Relaxed structures: Fm-3m TbAs(100) on P-3m1 TiSe2(0001)

10 cells of TbAs(100) on 15 of TiSe2(0001), with [021] along [7-5-20]; the film is strained by +0.1% and −3.7% in the plane and +0.7% along its normal. The learned potential PET-MAD placed the film on the substrate, for up to three pairs of terminations. DFT then relaxed up to 6 Å on each side of the interface, with the rest of the substrate held and the rest of the film rigid, and the same atoms of each slab alone.

The interface (40 As, 60 Se, 40 Tb and 30 Ti atoms), relaxed in r2SCAN+rVV10:
170
Lattice="-3.5461 12.2842 0 -12.4115 -3.0711 0 0 0 34.56" pbc="T T F"
Se -10.641 -2.047 6.84
Se -12.414 1.024 6.84
Se -8.868 1.024 6.84
Se -5.322 1.024 6.84
Se -1.775 1.024 6.84
Se -14.187 4.095 6.84
Se -10.641 4.095 6.84
Se -7.095 4.095 6.84
Se -3.548 4.095 6.84
Se -12.414 7.166 6.84
Se -8.868 7.166 6.84
Se -5.322 7.166 6.84
Se -10.641 10.237 6.84
Se -7.095 10.237 6.84
Se -3.548 10.237 6.84
Ti -10.647 -0.011 8.359
Ti -7.1 -0.011 8.359
Ti -3.554 -0.011 8.359
Ti -12.42 3.06 8.359
Ti -8.874 3.06 8.359
Ti -5.327 3.06 8.359
Ti -1.781 3.06 8.359
Ti -14.193 6.131 8.359
Ti -10.647 6.131 8.359
Ti -7.1 6.131 8.359
Ti -3.554 6.131 8.359
Ti -12.42 9.202 8.359
Ti -8.874 9.202 8.359
Ti -5.327 9.202 8.359
Ti -3.554 12.273 8.359
Se -12.415 -1.021 9.88
Se -8.868 -1.021 9.88
Se -5.322 -1.021 9.88
Se -10.642 2.05 9.88
Se -7.095 2.05 9.88
Se -3.549 2.05 9.88
Se -12.415 5.121 9.88
Se -8.868 5.121 9.88
Se -5.322 5.121 9.88
Se -1.776 5.121 9.88
Se -14.188 8.192 9.88
Se -10.642 8.192 9.88
Se -7.095 8.192 9.88
Se -3.549 8.192 9.88
Se -5.322 11.263 9.88
Se -10.702 -2.064 12.809
Se -12.478 1.017 12.846
Se -8.846 1.037 12.775
Se -10.652 4.095 12.767
Se -12.46 7.153 12.784
Se -8.811 7.161 12.838
Se -10.595 10.247 12.795
Se -5.283 1.031 12.929
Se -14.235 4.102 12.903
Se -7.047 4.089 12.898
Se -3.576 10.244 12.947
Se -7.066 10.251 12.95
Se -1.794 1.03 12.964
Se -3.563 4.104 12.983
Se -5.316 7.18 12.98
Ti -12.396 9.246 14.247
Ti -10.615 0.028 14.262
Ti -7.125 -0.003 14.323
Ti -12.382 3.094 14.313
Ti -8.897 3.088 14.293
Ti -10.645 6.174 14.252
Ti -12.397 -3.051 14.409
Ti -1.77 3.086 14.432
Ti -7.114 6.1 14.421
Ti -14.158 6.163 14.377
Ti -8.89 9.19 14.355
Ti -3.557 -0.019 14.486
Ti -5.336 3.029 14.474
Ti -3.548 6.154 14.469
Ti -5.327 9.218 14.489
Se -8.89 -1.028 15.754
Se -10.627 2.04 15.789
Se -10.688 8.189 15.78
Se -7.187 2.018 15.94
Se -12.348 5.122 15.867
Se -8.956 5.111 15.871
Se -14.115 8.219 15.927
Se -5.395 -1.064 15.964
Se -12.355 -0.978 15.954
Se -3.541 2.041 16.016
Se -5.346 5.094 16.002
Se -1.723 5.168 15.975
Se -7.147 8.155 15.982
Se -3.508 8.238 16
Se -5.297 11.291 16.017
Tb -2.719 0.529 18.819
Tb -10.702 5.138 18.834
As -8.924 -1.005 18.941
Tb -11.782 -0.407 18.92
Tb -8.363 1.769 18.886
Tb -14.07 2.968 18.92
Tb -5.023 3.92 18.877
Tb -7.321 7.302 18.917
Tb -13.035 8.505 18.886
Tb -3.96 9.423 18.875
Tb -9.61 10.678 18.92
As -5.545 1.146 18.982
As -11.236 2.374 18.957
As -2.185 3.29 19
As -7.84 4.519 18.974
As -13.55 5.748 18.983
As -4.497 6.675 18.998
As -10.157 7.897 18.95
As -15.845 9.124 18.996
As -6.803 10.056 18.989
Tb -8.924 -1.008 21.838
As -2.72 0.528 21.84
Tb -5.55 1.143 21.831
As -8.392 1.756 21.846
Tb -11.227 2.373 21.835
Tb -2.192 3.289 21.84
Tb -7.861 4.52 21.832
As -10.697 5.135 21.829
Tb -13.534 5.749 21.834
Tb -4.494 6.671 21.841
Tb -10.168 7.896 21.834
As -13.002 8.514 21.848
Tb -15.846 9.126 21.836
Tb -6.794 10.053 21.834
As -11.759 -0.393 21.864
As -14.065 2.983 21.866
As -5.025 3.908 21.854
As -7.333 7.287 21.865
As -3.96 9.433 21.853
As -9.637 10.662 21.862
As -8.926 -1.007 24.749
As -5.557 1.143 24.749
As -11.231 2.371 24.749
As -2.188 3.293 24.749
As -7.862 4.521 24.749
As -13.536 5.749 24.749
As -4.493 6.671 24.749
As -10.167 7.899 24.749
As -15.841 9.128 24.749
As -6.798 10.049 24.749
Tb -11.762 -0.394 24.779
Tb -2.719 0.527 24.779
Tb -8.393 1.756 24.779
Tb -14.067 2.984 24.779
Tb -5.024 3.905 24.779
Tb -10.698 5.134 24.779
Tb -7.329 7.284 24.779
Tb -13.003 8.512 24.779
Tb -3.96 9.433 24.779
Tb -9.634 10.662 24.779
Tb -8.927 -1.006 27.584
Tb -5.558 1.144 27.584
Tb -11.232 2.372 27.584
Tb -2.189 3.293 27.584
Tb -7.863 4.522 27.584
Tb -13.537 5.75 27.584
Tb -4.494 6.672 27.584
Tb -10.168 7.9 27.584
Tb -15.842 9.128 27.584
Tb -6.799 10.05 27.584
As -11.762 -0.392 27.736
As -2.719 0.529 27.736
As -8.393 1.758 27.736
As -14.067 2.986 27.736
As -5.024 3.907 27.736
As -10.698 5.136 27.736
As -7.329 7.286 27.736
As -13.003 8.514 27.736
As -3.96 9.435 27.736
As -9.634 10.664 27.736

The strained slab of Fm-3m TbAs(100) alone (40 As and 40 Tb atoms), relaxed in r2SCAN+rVV10:
80
Lattice="-3.5461 12.2842 0 -12.4115 -3.0711 0 0 0 22.4" pbc="T T F"
As -8.925 -1.007 6.773
As -5.556 1.143 6.773
As -11.23 2.371 6.773
As -2.187 3.292 6.773
As -7.861 4.521 6.773
As -13.535 5.749 6.773
As -4.492 6.67 6.773
As -10.166 7.899 6.773
As -15.84 9.127 6.773
As -6.797 10.049 6.773
Tb -11.764 -0.393 6.929
Tb -2.721 0.529 6.929
Tb -8.395 1.757 6.929
Tb -14.069 2.985 6.929
Tb -5.026 3.907 6.929
Tb -10.7 5.135 6.929
Tb -7.331 7.285 6.929
Tb -13.005 8.513 6.929
Tb -3.962 9.435 6.929
Tb -9.636 10.663 6.929
Tb -8.925 -1.009 9.726
Tb -5.556 1.141 9.726
Tb -11.23 2.369 9.726
Tb -2.187 3.291 9.726
Tb -7.861 4.519 9.726
Tb -13.535 5.747 9.726
Tb -4.492 6.669 9.726
Tb -10.166 7.897 9.726
Tb -15.84 9.126 9.726
Tb -6.797 10.047 9.726
As -11.763 -0.394 9.767
As -2.72 0.528 9.767
As -8.394 1.756 9.767
As -14.068 2.984 9.767
As -5.025 3.906 9.767
As -10.699 5.134 9.767
As -7.33 7.284 9.767
As -13.004 8.512 9.767
As -3.961 9.434 9.767
As -9.635 10.662 9.767
As -8.926 -1.011 12.64
As -5.557 1.139 12.64
As -11.231 2.368 12.64
As -2.188 3.289 12.64
As -7.862 4.517 12.64
As -13.536 5.746 12.64
As -4.494 6.667 12.64
As -10.167 7.896 12.64
As -15.841 9.124 12.64
As -6.798 10.045 12.64
Tb -11.762 -0.398 12.671
Tb -2.719 0.524 12.671
Tb -8.393 1.752 12.671
Tb -14.067 2.981 12.671
Tb -5.024 3.902 12.671
Tb -10.698 5.13 12.671
Tb -7.329 7.28 12.671
Tb -13.003 8.508 12.671
Tb -3.961 9.43 12.671
Tb -9.634 10.658 12.671
Tb -8.927 -1.01 15.475
Tb -5.558 1.14 15.475
Tb -11.232 2.368 15.475
Tb -2.189 3.29 15.475
Tb -7.863 4.518 15.475
Tb -13.537 5.747 15.475
Tb -4.494 6.668 15.475
Tb -10.168 7.896 15.475
Tb -15.842 9.125 15.475
Tb -6.799 10.046 15.475
As -11.762 -0.396 15.627
As -2.719 0.526 15.627
As -8.393 1.754 15.627
As -14.067 2.982 15.627
As -5.024 3.904 15.627
As -10.698 5.132 15.627
As -7.329 7.282 15.627
As -13.003 8.51 15.627
As -3.96 9.432 15.627
As -9.634 10.66 15.627
